Relaxed crystal structures

CaPtO2 (P4/mmm), relaxed in r2SCAN:
{"group": "P4/mmm", "cell": {"a": 4.017, "c": 3.225}, "sites": [["Ca", "1a", 0, 0, 0], ["Pt", "1d", 0.5, 0.5, 0.5], ["O", "2e", 0, 0.5, 0.5]]}
